Relaxed structures from a DFT study of Cu substituting for Al at the coincidence interface of Al-terminated θ-CuAl2(001) with two sheets of graphene

They can include metastable forms and reference structures, such as a clean host or a free molecule. Learned potentials proposed many of the starting structures, and made any amorphous part.

A periodic cell (Al59C80Cu31), relaxed in r2SCAN+rVV10 with the first 58 atoms held:
170
Lattice="5.9905 5.9905 0 -11.981 5.9905 0 -0.4196 -0.4196 19.7198" pbc="T T T"
C -1.664 1.918 14.944
C -3.055 2.309 14.935
C 0.729 2.502 14.941
C -0.66 2.914 14.92
C -5.859 3.106 14.927
C -7.25 3.51 14.918
C -1.061 4.307 14.917
C -2.451 4.716 14.936
C -7.655 4.902 14.927
C -9.041 5.315 14.938
C -0.06 5.302 14.94
C -5.254 5.507 14.93
C 3.722 5.499 14.941
C 2.335 5.91 14.925
C -2.864 6.102 14.932
C -4.254 6.506 14.918
C -9.45 6.704 14.92
C -10.842 7.105 14.925
C 1.934 7.302 14.92
C -8.452 7.706 14.935
C 0.545 7.71 14.938
C -4.659 7.897 14.932
C -6.044 8.309 14.936
C -2.257 8.504 14.942
C -8.843 9.097 14.944
C -6.454 9.7 14.917
C -7.846 10.1 14.92
C -5.459 10.701 14.94
C -1.261 0.516 14.996
C 1.737 3.51 14.996
C -3.456 3.708 14.985
C -4.858 4.113 14.963
C 1.332 4.911 14.953
C -6.648 5.902 14.963
C -11.84 6.102 14.953
C -0.46 6.701 14.998
C -1.862 7.109 14.981
C -7.053 7.305 14.985
C -3.652 8.898 14.981
C -4.059 10.301 14.998
Cu -1.098 0.675 17.244
Cu 1.895 3.673 17.244
Cu -3.961 3.789 17.232
Cu -6.971 6.799 17.232
Cu -0.973 6.787 17.231
Cu -3.974 9.788 17.231
Al -3.086 1.701 18.49
Al -6.033 2.825 18.484
Al -0.11 2.755 18.494
Al -7.935 4.728 18.484
Al -1.942 4.727 18.487
Al 3.975 4.66 18.494
Al -10.982 5.792 18.486
Al -4.933 5.828 18.483
Al 1.022 5.769 18.486
Al -9.06 7.675 18.49
Al -3.03 7.73 18.478
Al -6.034 8.819 18.487
Al 1.441 2.111 1.11
Al -1.547 3.221 1.097
Al -5.634 5.129 1.095
Al 0.346 5.12 1.107
Al -8.621 6.229 1.106
Al -2.636 6.236 1.104
Al 3.331 6.212 1.11
Al -4.523 8.125 1.103
Al 1.458 8.131 1.108
Al -7.538 9.213 1.097
Al -1.538 9.22 1.109
Al -5.643 11.109 1.105
Cu -0.603 1.178 2.292
Cu -3.593 4.188 2.287
Cu 2.397 4.168 2.293
Cu -6.574 7.168 2.286
Cu -0.588 7.172 2.282
Cu -3.589 10.175 2.28
Al -2.623 2.158 3.476
Al -5.634 3.214 3.502
Al 0.374 3.211 3.485
Al -7.546 5.128 3.499
Al -1.549 5.143 3.467
Al 4.431 5.147 3.485
Al -10.54 6.227 3.464
Al -4.52 6.241 3.478
Al 1.455 6.212 3.466
Al -8.605 8.14 3.477
Al -2.567 8.196 3.543
Al -5.619 9.212 3.465
Cu -0.588 1.195 4.689
Cu -3.581 4.198 4.678
Cu 2.413 4.184 4.691
Cu -6.565 7.182 4.678
Cu -0.554 7.15 4.671
Cu -3.612 10.209 4.668
Cu -1.464 9.301 5.72
Al -4.53 2.15 5.833
Al -1.548 3.235 5.839
Al -5.679 5.087 5.836
Al 0.363 5.108 5.839
Al -8.614 6.232 5.829
Al -2.617 6.256 5.808
Al -4.505 8.146 5.807
Al -7.527 9.212 5.842
Al -5.658 11.127 5.835
Al 1.463 2.148 5.86
Al 3.366 6.235 5.86
Cu -0.582 1.187 7.15
Cu -3.618 4.199 7.129
Cu -6.564 7.148 7.13
Cu -0.553 7.134 7.083
Cu -3.628 10.21 7.077
Cu 2.406 4.19 7.152
Al -2.53 8.236 7.938
Al -5.722 3.228 8.035
Al -7.54 5.05 8.039
Al -4.393 6.368 8.025
Al -2.648 2.151 8.115
Al 0.285 3.302 8.088
Al -1.568 5.136 8.1
Al 4.523 5.06 8.089
Al -10.462 6.282 8.085
Al 1.52 6.296 8.084
Al -8.62 8.112 8.113
Al -5.622 9.197 8.1
C -1.161 0.667 11.617
C -2.553 1.07 11.615
C 1.235 1.267 11.611
C -0.158 1.67 11.615
C 2.237 2.27 11.614
C -2.958 2.463 11.606
C -4.352 2.868 11.604
C -0.562 3.063 11.613
C -1.954 3.467 11.607
C -7.151 3.662 11.616
C 1.834 3.662 11.617
C -8.543 4.066 11.609
C 0.442 4.066 11.614
C -4.756 4.261 11.61
C 4.23 4.261 11.612
C -6.148 4.665 11.617
C 2.838 4.665 11.615
C -2.36 4.86 11.601
C -3.753 5.264 11.606
C 5.234 5.264 11.612
C -8.948 5.459 11.603
C 0.038 5.459 11.606
C -10.341 5.864 11.601
C -1.356 5.864 11.6
C -6.552 6.057 11.611
C 2.435 6.057 11.612
C -7.945 6.461 11.604
C 1.041 6.462 11.602
C -4.156 6.657 11.608
C -5.549 7.061 11.606
C -1.76 7.257 11.608
C -3.153 7.661 11.611
C -8.35 7.855 11.605
C 0.636 7.856 11.603
C -0.757 8.26 11.609
C -5.954 8.454 11.601
C -7.346 8.859 11.606
C -3.556 9.053 11.608
C -4.95 9.458 11.6
C -5.354 10.851 11.605
Cu -1.041 0.734 19.617
Cu 1.954 3.731 19.619
Cu -3.999 3.767 19.608
Cu -6.993 6.763 19.606
Cu -1.003 6.762 19.606
Cu -3.997 9.757 19.606

A periodic cell (Al59C80Cu31), relaxed in r2SCAN+rVV10 with the first 58 atoms held:
170
Lattice="5.9905 5.9905 0 -11.981 5.9905 0 -0.4196 -0.4196 19.7198" pbc="T T T"
C -1.664 1.918 14.944
C -3.055 2.309 14.935
C 0.729 2.502 14.941
C -0.66 2.914 14.92
C -5.859 3.106 14.927
C -7.25 3.51 14.918
C -1.061 4.307 14.917
C -2.451 4.716 14.936
C -7.655 4.902 14.927
C -9.041 5.315 14.938
C -0.06 5.302 14.94
C -5.254 5.507 14.93
C 3.722 5.499 14.941
C 2.335 5.91 14.925
C -2.864 6.102 14.932
C -4.254 6.506 14.918
C -9.45 6.704 14.92
C -10.842 7.105 14.925
C 1.934 7.302 14.92
C -8.452 7.706 14.935
C 0.545 7.71 14.938
C -4.659 7.897 14.932
C -6.044 8.309 14.936
C -2.257 8.504 14.942
C -8.843 9.097 14.944
C -6.454 9.7 14.917
C -7.846 10.1 14.92
C -5.459 10.701 14.94
C -1.261 0.516 14.996
C 1.737 3.51 14.996
C -3.456 3.708 14.985
C -4.858 4.113 14.963
C 1.332 4.911 14.953
C -6.648 5.902 14.963
C -11.84 6.102 14.953
C -0.46 6.701 14.998
C -1.862 7.109 14.981
C -7.053 7.305 14.985
C -3.652 8.898 14.981
C -4.059 10.301 14.998
Cu -1.098 0.675 17.244
Cu 1.895 3.673 17.244
Cu -3.961 3.789 17.232
Cu -6.971 6.799 17.232
Cu -0.973 6.787 17.231
Cu -3.974 9.788 17.231
Al -3.086 1.701 18.49
Al -6.033 2.825 18.484
Al -0.11 2.755 18.494
Al -7.935 4.728 18.484
Al -1.942 4.727 18.487
Al 3.975 4.66 18.494
Al -10.982 5.792 18.486
Al -4.933 5.828 18.483
Al 1.022 5.769 18.486
Al -9.06 7.675 18.49
Al -3.03 7.73 18.478
Al -6.034 8.819 18.487
Al 1.442 2.104 1.115
Al -1.552 3.22 1.102
Al -5.635 5.135 1.091
Al 0.337 5.127 1.112
Al -8.623 6.222 1.101
Al -2.638 6.232 1.102
Al 3.32 6.214 1.105
Al -4.53 8.125 1.094
Al 1.452 8.13 1.106
Al -7.547 9.216 1.1
Al -1.535 9.232 1.111
Al -5.645 11.107 1.112
Cu -0.61 1.177 2.292
Cu -3.596 4.181 2.289
Cu 2.381 4.164 2.29
Cu -6.585 7.177 2.273
Cu -0.595 7.184 2.294
Cu -3.59 10.173 2.281
Al -2.643 2.152 3.479
Al 0.35 3.212 3.488
Al -5.658 3.251 3.483
Al 4.409 5.146 3.479
Al -7.611 5.203 3.549
Al -1.569 5.153 3.488
Al -10.54 6.207 3.495
Al -4.563 6.213 3.461
Al 1.423 6.215 3.48
Al -8.624 8.122 3.487
Al -2.637 8.143 3.466
Al -5.638 9.221 3.456
Cu -0.613 1.192 4.68
Cu -3.612 4.185 4.687
Cu 2.373 4.185 4.677
Cu -6.577 7.212 4.662
Cu -0.61 7.193 4.692
Cu -3.631 10.154 4.674
Cu -8.717 6.309 5.727
Al 1.49 2.084 5.823
Al -1.558 3.239 5.844
Al 0.329 5.142 5.846
Al -5.681 5.156 5.807
Al 3.332 6.231 5.832
Al -4.537 8.112 5.822
Al -7.556 9.234 5.82
Al -1.58 9.251 5.827
Al -5.654 11.134 5.831
Al -4.56 2.145 5.875
Al -2.646 6.216 5.85
Cu -0.584 1.19 7.129
Cu -3.617 4.167 7.145
Cu 2.386 4.167 7.12
Cu -6.566 7.223 7.075
Cu -3.643 10.134 7.091
Cu -0.6 7.2 7.156
Al -5.809 3.403 8.046
Al -7.672 5.268 7.958
Al -10.451 6.236 8.032
Al -8.641 8.065 8.039
Al -2.663 2.088 8.099
Al 0.314 3.266 8.078
Al -1.534 5.11 8.11
Al 4.432 5.134 8.109
Al -4.551 6.234 8.086
Al 1.483 6.24 8.101
Al -2.709 8.076 8.076
Al -5.716 9.286 8.077
C -1.126 0.61 11.619
C -2.518 1.013 11.617
C -0.123 1.614 11.616
C -2.923 2.407 11.607
C -4.317 2.812 11.606
C -0.527 3.006 11.613
C -1.919 3.41 11.608
C -7.117 3.606 11.616
C 1.869 3.606 11.618
C -8.509 4.01 11.61
C 0.477 4.01 11.615
C -4.721 4.205 11.613
C -6.113 4.609 11.618
C 2.873 4.609 11.617
C -2.325 4.803 11.605
C -3.718 5.208 11.611
C -8.913 5.403 11.603
C 0.073 5.402 11.61
C -10.307 5.808 11.604
C -1.32 5.807 11.605
C -6.517 6.001 11.611
C 2.469 6.001 11.615
C -7.91 6.406 11.604
C 1.076 6.406 11.605
C -4.121 6.601 11.615
C -5.514 7.004 11.608
C -10.711 7.201 11.612
C -1.725 7.201 11.613
C -3.118 7.604 11.617
C -8.315 7.799 11.606
C 0.671 7.8 11.605
C -9.708 8.204 11.614
C -0.722 8.204 11.611
C -5.919 8.398 11.602
C -7.312 8.803 11.607
C -3.522 8.997 11.611
C -4.915 9.402 11.602
C -7.716 10.195 11.615
C -5.32 10.795 11.608
C -6.712 11.198 11.616
Cu -1.041 0.733 19.62
Cu 1.948 3.73 19.619
Cu -3.999 3.768 19.607
Cu -6.996 6.764 19.6
Cu -1.007 6.765 19.611
Cu -3.998 9.756 19.606

A periodic cell (Al59C80Cu31), relaxed in r2SCAN+rVV10 with the first 58 atoms held:
170
Lattice="5.9905 5.9905 0 -11.981 5.9905 0 -0.4196 -0.4196 19.7198" pbc="T T T"
C -1.664 1.918 14.944
C -3.055 2.309 14.935
C 0.729 2.502 14.941
C -0.66 2.914 14.92
C -5.859 3.106 14.927
C -7.25 3.51 14.918
C -1.061 4.307 14.917
C -2.451 4.716 14.936
C -7.655 4.902 14.927
C -9.041 5.315 14.938
C -0.06 5.302 14.94
C -5.254 5.507 14.93
C 3.722 5.499 14.941
C 2.335 5.91 14.925
C -2.864 6.102 14.932
C -4.254 6.506 14.918
C -9.45 6.704 14.92
C -10.842 7.105 14.925
C 1.934 7.302 14.92
C -8.452 7.706 14.935
C 0.545 7.71 14.938
C -4.659 7.897 14.932
C -6.044 8.309 14.936
C -2.257 8.504 14.942
C -8.843 9.097 14.944
C -6.454 9.7 14.917
C -7.846 10.1 14.92
C -5.459 10.701 14.94
C -1.261 0.516 14.996
C 1.737 3.51 14.996
C -3.456 3.708 14.985
C -4.858 4.113 14.963
C 1.332 4.911 14.953
C -6.648 5.902 14.963
C -11.84 6.102 14.953
C -0.46 6.701 14.998
C -1.862 7.109 14.981
C -7.053 7.305 14.985
C -3.652 8.898 14.981
C -4.059 10.301 14.998
Cu -1.098 0.675 17.244
Cu 1.895 3.673 17.244
Cu -3.961 3.789 17.232
Cu -6.971 6.799 17.232
Cu -0.973 6.787 17.231
Cu -3.974 9.788 17.231
Al -3.086 1.701 18.49
Al -6.033 2.825 18.484
Al -0.11 2.755 18.494
Al -7.935 4.728 18.484
Al -1.942 4.727 18.487
Al 3.975 4.66 18.494
Al -10.982 5.792 18.486
Al -4.933 5.828 18.483
Al 1.022 5.769 18.486
Al -9.06 7.675 18.49
Al -3.03 7.73 18.478
Al -6.034 8.819 18.487
Al 1.434 2.104 1.116
Al -1.55 3.215 1.097
Al -5.636 5.135 1.085
Al 0.341 5.114 1.107
Al -8.636 6.229 1.102
Al -2.644 6.23 1.097
Al 3.329 6.198 1.12
Al -4.539 8.126 1.107
Al 1.457 8.117 1.097
Al -7.54 9.219 1.108
Al -1.534 9.223 1.102
Al -5.638 11.112 1.112
Cu -0.612 1.17 2.296
Cu -3.595 4.173 2.276
Cu 2.394 4.154 2.303
Cu -6.593 7.182 2.286
Cu -0.597 7.166 2.279
Cu -3.589 10.169 2.281
Al -2.651 2.133 3.466
Al -5.632 3.203 3.464
Al 0.354 3.197 3.485
Al -7.556 5.138 3.466
Al -1.568 5.13 3.466
Al 4.434 5.133 3.522
Al -4.57 6.2 3.464
Al 1.427 6.187 3.475
Al -8.655 8.098 3.49
Al -2.637 8.117 3.453
Al -5.627 9.22 3.5
Al -10.61 6.147 3.555
Cu -0.645 1.196 4.692
Cu -3.611 4.164 4.668
Cu 2.382 4.15 4.699
Cu -6.608 7.162 4.678
Cu -0.611 7.155 4.668
Cu -3.57 10.123 4.669
Cu -5.719 11.023 5.728
Al -4.56 2.108 5.832
Al 1.415 2.097 5.838
Al -1.561 3.247 5.84
Al -5.65 5.127 5.823
Al 0.347 5.122 5.838
Al -8.673 6.197 5.812
Al -2.666 6.205 5.826
Al -4.565 8.11 5.827
Al -1.523 9.205 5.826
Al 3.336 6.193 5.857
Al -7.5 9.25 5.855
Cu -0.647 1.229 7.117
Cu -3.604 4.16 7.114
Cu -6.612 7.188 7.131
Cu -0.618 7.172 7.117
Cu -3.549 10.116 7.082
Cu 2.42 4.154 7.162
Al 4.554 5.105 8.041
Al -10.648 6.089 7.958
Al -8.786 7.959 8.044
Al -2.742 2.066 8.079
Al -5.684 3.263 8.082
Al 0.313 3.286 8.086
Al -7.523 5.119 8.082
Al -1.546 5.114 8.101
Al -4.56 6.206 8.1
Al 1.422 6.211 8.122
Al -2.718 8.037 8.06
Al -5.616 9.27 8.057
C -1.321 0.522 11.613
C 1.075 1.122 11.606
C -0.318 1.526 11.61
C 2.078 2.125 11.608
C -3.118 2.319 11.605
C -4.512 2.724 11.606
C -0.722 2.918 11.609
C -2.115 3.322 11.604
C -7.312 3.518 11.62
C 1.674 3.517 11.612
C 0.282 3.922 11.612
C -4.916 4.117 11.615
C 4.07 4.116 11.607
C -6.308 4.521 11.623
C 2.678 4.521 11.61
C -2.52 4.715 11.603
C -3.912 5.12 11.611
C 5.074 5.12 11.611
C -9.109 5.314 11.604
C -0.123 5.314 11.61
C -10.502 5.719 11.602
C -1.516 5.719 11.604
C -6.712 5.913 11.615
C 2.275 5.913 11.609
C -8.105 6.317 11.604
C 0.881 6.318 11.603
C -4.316 6.513 11.615
C -5.709 6.917 11.611
C 3.277 6.916 11.611
C -1.921 7.113 11.615
C -3.313 7.516 11.62
C -8.51 7.711 11.601
C 0.476 7.711 11.606
C -0.917 8.116 11.614
C -6.114 8.31 11.603
C -7.506 8.714 11.602
C -3.717 8.909 11.615
C -5.11 9.314 11.605
C -2.713 9.912 11.613
C -5.515 10.706 11.608
Cu -1.043 0.731 19.618
Cu 1.952 3.728 19.623
Cu -4.001 3.765 19.603
Cu -6.996 6.765 19.606
Cu -1.006 6.76 19.606
Cu -3.998 9.754 19.606

A periodic cell (Al59C80Cu31), relaxed in r2SCAN+rVV10 with the first 58 atoms held:
170
Lattice="5.9905 5.9905 0 -11.981 5.9905 0 -0.4196 -0.4196 19.7198" pbc="T T T"
C -1.664 1.918 14.944
C -3.055 2.309 14.935
C 0.729 2.502 14.941
C -0.66 2.914 14.92
C -5.859 3.106 14.927
C -7.25 3.51 14.918
C -1.061 4.307 14.917
C -2.451 4.716 14.936
C -7.655 4.902 14.927
C -9.041 5.315 14.938
C -0.06 5.302 14.94
C -5.254 5.507 14.93
C 3.722 5.499 14.941
C 2.335 5.91 14.925
C -2.864 6.102 14.932
C -4.254 6.506 14.918
C -9.45 6.704 14.92
C -10.842 7.105 14.925
C 1.934 7.302 14.92
C -8.452 7.706 14.935
C 0.545 7.71 14.938
C -4.659 7.897 14.932
C -6.044 8.309 14.936
C -2.257 8.504 14.942
C -8.843 9.097 14.944
C -6.454 9.7 14.917
C -7.846 10.1 14.92
C -5.459 10.701 14.94
C -1.261 0.516 14.996
C 1.737 3.51 14.996
C -3.456 3.708 14.985
C -4.858 4.113 14.963
C 1.332 4.911 14.953
C -6.648 5.902 14.963
C -11.84 6.102 14.953
C -0.46 6.701 14.998
C -1.862 7.109 14.981
C -7.053 7.305 14.985
C -3.652 8.898 14.981
C -4.059 10.301 14.998
Cu -1.098 0.675 17.244
Cu 1.895 3.673 17.244
Cu -3.961 3.789 17.232
Cu -6.971 6.799 17.232
Cu -0.973 6.787 17.231
Cu -3.974 9.788 17.231
Al -3.086 1.701 18.49
Al -6.033 2.825 18.484
Al -0.11 2.755 18.494
Al -7.935 4.728 18.484
Al -1.942 4.727 18.487
Al 3.975 4.66 18.494
Al -10.982 5.792 18.486
Al -4.933 5.828 18.483
Al 1.022 5.769 18.486
Al -9.06 7.675 18.49
Al -3.03 7.73 18.478
Al -6.034 8.819 18.487
Al 1.44 2.111 1.115
Al -1.54 3.215 1.098
Al -5.626 5.134 1.084
Al 0.342 5.125 1.106
Al -8.63 6.236 1.101
Al -2.635 6.237 1.098
Al 3.336 6.205 1.119
Al -4.531 8.133 1.107
Al 1.464 8.125 1.099
Al -7.551 9.209 1.101
Al -1.533 9.233 1.103
Al -5.649 11.101 1.118
Cu -0.601 1.164 2.303
Cu -3.579 4.185 2.277
Cu 2.387 4.167 2.294
Cu -6.582 7.176 2.275
Cu -0.586 7.182 2.281
Cu -3.595 10.182 2.29
Al -2.618 2.151 3.477
Al -5.609 3.224 3.465
Al 0.365 3.209 3.484
Al -7.542 5.147 3.463
Al 4.421 5.123 3.52
Al -1.547 5.154 3.469
Al -10.518 6.242 3.491
Al -4.534 6.219 3.451
Al 1.442 6.225 3.466
Al -2.619 8.155 3.466
Al -5.638 9.21 3.499
Al -8.565 8.194 3.551
Cu -0.582 1.188 4.7
Cu -3.574 4.19 4.668
Cu 2.368 4.217 4.687
Cu -6.545 7.153 4.661
Cu -0.589 7.195 4.673
Cu -3.582 10.189 4.681
Cu -7.45 9.31 5.714
Al -4.525 2.147 5.838
Al 1.473 2.159 5.838
Al -1.541 3.227 5.842
Al -5.63 5.108 5.815
Al 0.324 5.147 5.84
Al -2.631 6.243 5.83
Al -8.612 6.262 5.806
Al -4.534 8.144 5.825
Al -1.547 9.232 5.834
Al 3.365 6.227 5.855
Al -5.671 11.083 5.857
Cu -3.59 4.191 7.115
Cu 2.351 4.224 7.109
Cu -6.54 7.137 7.069
Cu -0.59 7.191 7.124
Cu -3.608 10.19 7.134
Cu -0.577 1.163 7.166
Al -8.505 8.24 7.948
Al 4.463 5.02 8.041
Al -10.368 6.37 8.044
Al -2.654 2.136 8.11
Al -5.683 3.292 8.078
Al 0.299 3.271 8.086
Al -7.537 5.133 8.085
Al -1.532 5.125 8.102
Al -4.485 6.269 8.069
Al 1.493 6.299 8.09
Al -2.663 8.117 8.089
Al -5.694 9.197 8.055
C -1.262 0.583 11.615
C -2.655 0.986 11.614
C 1.133 1.183 11.607
C -0.259 1.586 11.612
C 2.136 2.185 11.61
C -3.06 2.379 11.607
C -4.453 2.784 11.607
C -0.664 2.978 11.611
C -2.056 3.383 11.608
C -7.253 3.578 11.622
C 1.733 3.578 11.613
C -8.646 3.982 11.616
C 0.34 3.982 11.612
C -4.858 4.177 11.616
C 4.129 4.177 11.61
C -6.25 4.581 11.624
C 2.736 4.581 11.611
C -2.461 4.776 11.605
C -3.854 5.18 11.612
C 5.132 5.18 11.611
C -9.05 5.375 11.606
C -0.064 5.375 11.608
C -10.443 5.779 11.602
C -1.457 5.779 11.605
C -6.654 5.974 11.615
C 2.333 5.973 11.61
C -8.047 6.378 11.606
C 0.939 6.378 11.603
C -4.258 6.573 11.616
C -5.651 6.977 11.612
C -1.862 7.173 11.616
C -3.255 7.577 11.622
C -8.452 7.771 11.605
C 0.534 7.772 11.606
C -0.859 8.176 11.615
C -6.056 8.37 11.605
C -7.448 8.775 11.607
C -3.658 8.969 11.617
C -5.052 9.374 11.606
C -5.456 10.767 11.607
Cu -1.04 0.73 19.622
Cu 1.95 3.731 19.618
Cu -3.994 3.768 19.603
Cu -6.993 6.763 19.6
Cu -1.004 6.766 19.607
Cu -3.999 9.757 19.611

A periodic cell (Al59C80Cu31), relaxed in r2SCAN+rVV10 with the first 58 atoms held:
170
Lattice="5.9905 5.9905 0 -11.981 5.9905 0 -0.4196 -0.4196 19.7198" pbc="T T T"
C -1.664 1.918 14.944
C -3.055 2.309 14.935
C 0.729 2.502 14.941
C -0.66 2.914 14.92
C -5.859 3.106 14.927
C -7.25 3.51 14.918
C -1.061 4.307 14.917
C -2.451 4.716 14.936
C -7.655 4.902 14.927
C -9.041 5.315 14.938
C -0.06 5.302 14.94
C -5.254 5.507 14.93
C 3.722 5.499 14.941
C 2.335 5.91 14.925
C -2.864 6.102 14.932
C -4.254 6.506 14.918
C -9.45 6.704 14.92
C -10.842 7.105 14.925
C 1.934 7.302 14.92
C -8.452 7.706 14.935
C 0.545 7.71 14.938
C -4.659 7.897 14.932
C -6.044 8.309 14.936
C -2.257 8.504 14.942
C -8.843 9.097 14.944
C -6.454 9.7 14.917
C -7.846 10.1 14.92
C -5.459 10.701 14.94
C -1.261 0.516 14.996
C 1.737 3.51 14.996
C -3.456 3.708 14.985
C -4.858 4.113 14.963
C 1.332 4.911 14.953
C -6.648 5.902 14.963
C -11.84 6.102 14.953
C -0.46 6.701 14.998
C -1.862 7.109 14.981
C -7.053 7.305 14.985
C -3.652 8.898 14.981
C -4.059 10.301 14.998
Cu -1.098 0.675 17.244
Cu 1.895 3.673 17.244
Cu -3.961 3.789 17.232
Cu -6.971 6.799 17.232
Cu -0.973 6.787 17.231
Cu -3.974 9.788 17.231
Al -3.086 1.701 18.49
Al -6.033 2.825 18.484
Al -0.11 2.755 18.494
Al -7.935 4.728 18.484
Al -1.942 4.727 18.487
Al 3.975 4.66 18.494
Al -10.982 5.792 18.486
Al -4.933 5.828 18.483
Al 1.022 5.769 18.486
Al -9.06 7.675 18.49
Al -3.03 7.73 18.478
Al -6.034 8.819 18.487
Al 1.431 2.11 1.117
Al -1.546 3.213 1.106
Al -5.625 5.13 1.094
Al 0.342 5.117 1.106
Al -8.63 6.23 1.099
Al -2.636 6.225 1.107
Al 3.331 6.206 1.113
Al -4.529 8.122 1.095
Al 1.466 8.122 1.102
Al -7.543 9.21 1.098
Al -1.535 9.227 1.102
Al -5.647 11.107 1.111
Cu -0.61 1.173 2.309
Cu -3.58 4.175 2.299
Cu 2.389 4.161 2.296
Cu -6.581 7.172 2.279
Cu -0.589 7.173 2.277
Cu -3.592 10.17 2.279
Al -2.625 2.143 3.506
Al -5.616 3.216 3.476
Al 0.368 3.188 3.514
Al -7.553 5.139 3.47
Al -1.551 5.129 3.487
Al 4.424 5.136 3.492
Al -10.557 6.21 3.484
Al -4.553 6.196 3.478
Al 1.441 6.204 3.472
Al -8.622 8.121 3.473
Al -2.637 8.132 3.455
Al -5.628 9.201 3.469
Cu -0.608 1.169 4.719
Cu -3.587 4.163 4.71
Cu 2.4 4.152 4.688
Cu -6.587 7.159 4.672
Cu -0.612 7.179 4.658
Cu -3.599 10.165 4.665
Al -4.562 2.102 5.84
Al -5.636 5.123 5.843
Al 0.34 5.117 5.794
Al -8.669 6.249 5.817
Al -4.532 8.105 5.821
Al -7.517 9.208 5.838
Al -1.545 9.236 5.815
Al -1.561 3.192 5.937
Al -2.637 6.193 5.854
Al 3.328 6.202 5.851
Al -5.639 11.123 5.85
Al 1.381 2.165 5.958
Cu 2.467 4.174 7.121
Cu -6.579 7.168 7.118
Cu -0.621 7.192 7.091
Cu -3.592 10.173 7.102
Cu -0.65 1.184 7.202
Cu -3.602 4.129 7.184
Cu 0.232 3.489 7.825
Al -2.899 1.878 8.094
Al -5.717 3.262 8.093
Al -7.546 5.135 8.096
Al -1.527 5.131 8.134
Al 4.524 5.057 8.113
Al -10.519 6.242 8.12
Al -4.492 6.249 8.088
Al -8.663 8.071 8.098
Al -2.675 8.113 8.075
Al -5.613 9.203 8.114
Al 1.218 5.976 8.252
C -1.236 0.536 11.615
C -0.233 1.54 11.608
C -3.033 2.333 11.606
C -4.427 2.737 11.612
C -0.637 2.932 11.606
C -2.029 3.336 11.604
C -7.227 3.531 11.63
C 1.758 3.531 11.616
C 0.366 3.935 11.615
C -4.831 4.13 11.621
C -6.223 4.534 11.63
C 2.762 4.534 11.618
C -2.435 4.729 11.61
C -3.828 5.133 11.618
C -9.023 5.328 11.61
C -0.038 5.327 11.62
C -10.417 5.733 11.605
C -1.431 5.732 11.617
C -6.627 5.927 11.621
C 2.36 5.926 11.619
C -8.02 6.331 11.611
C 0.966 6.331 11.614
C -4.231 6.526 11.622
C -5.624 6.93 11.617
C 3.362 6.93 11.616
C -10.822 7.127 11.607
C -1.835 7.126 11.626
C -3.228 7.53 11.629
C -8.426 7.725 11.608
C 0.56 7.725 11.616
C -9.819 8.13 11.611
C -0.832 8.13 11.625
C -6.029 8.323 11.609
C -7.422 8.728 11.61
C -3.631 8.922 11.622
C -5.025 9.327 11.61
C -2.628 9.926 11.622
C -7.826 10.121 11.615
C -5.43 10.72 11.612
C -6.822 11.124 11.615
Cu -1.04 0.732 19.623
Cu 1.951 3.729 19.621
Cu -3.997 3.766 19.61
Cu -6.994 6.76 19.602
Cu -1.005 6.762 19.606
Cu -3.999 9.757 19.605
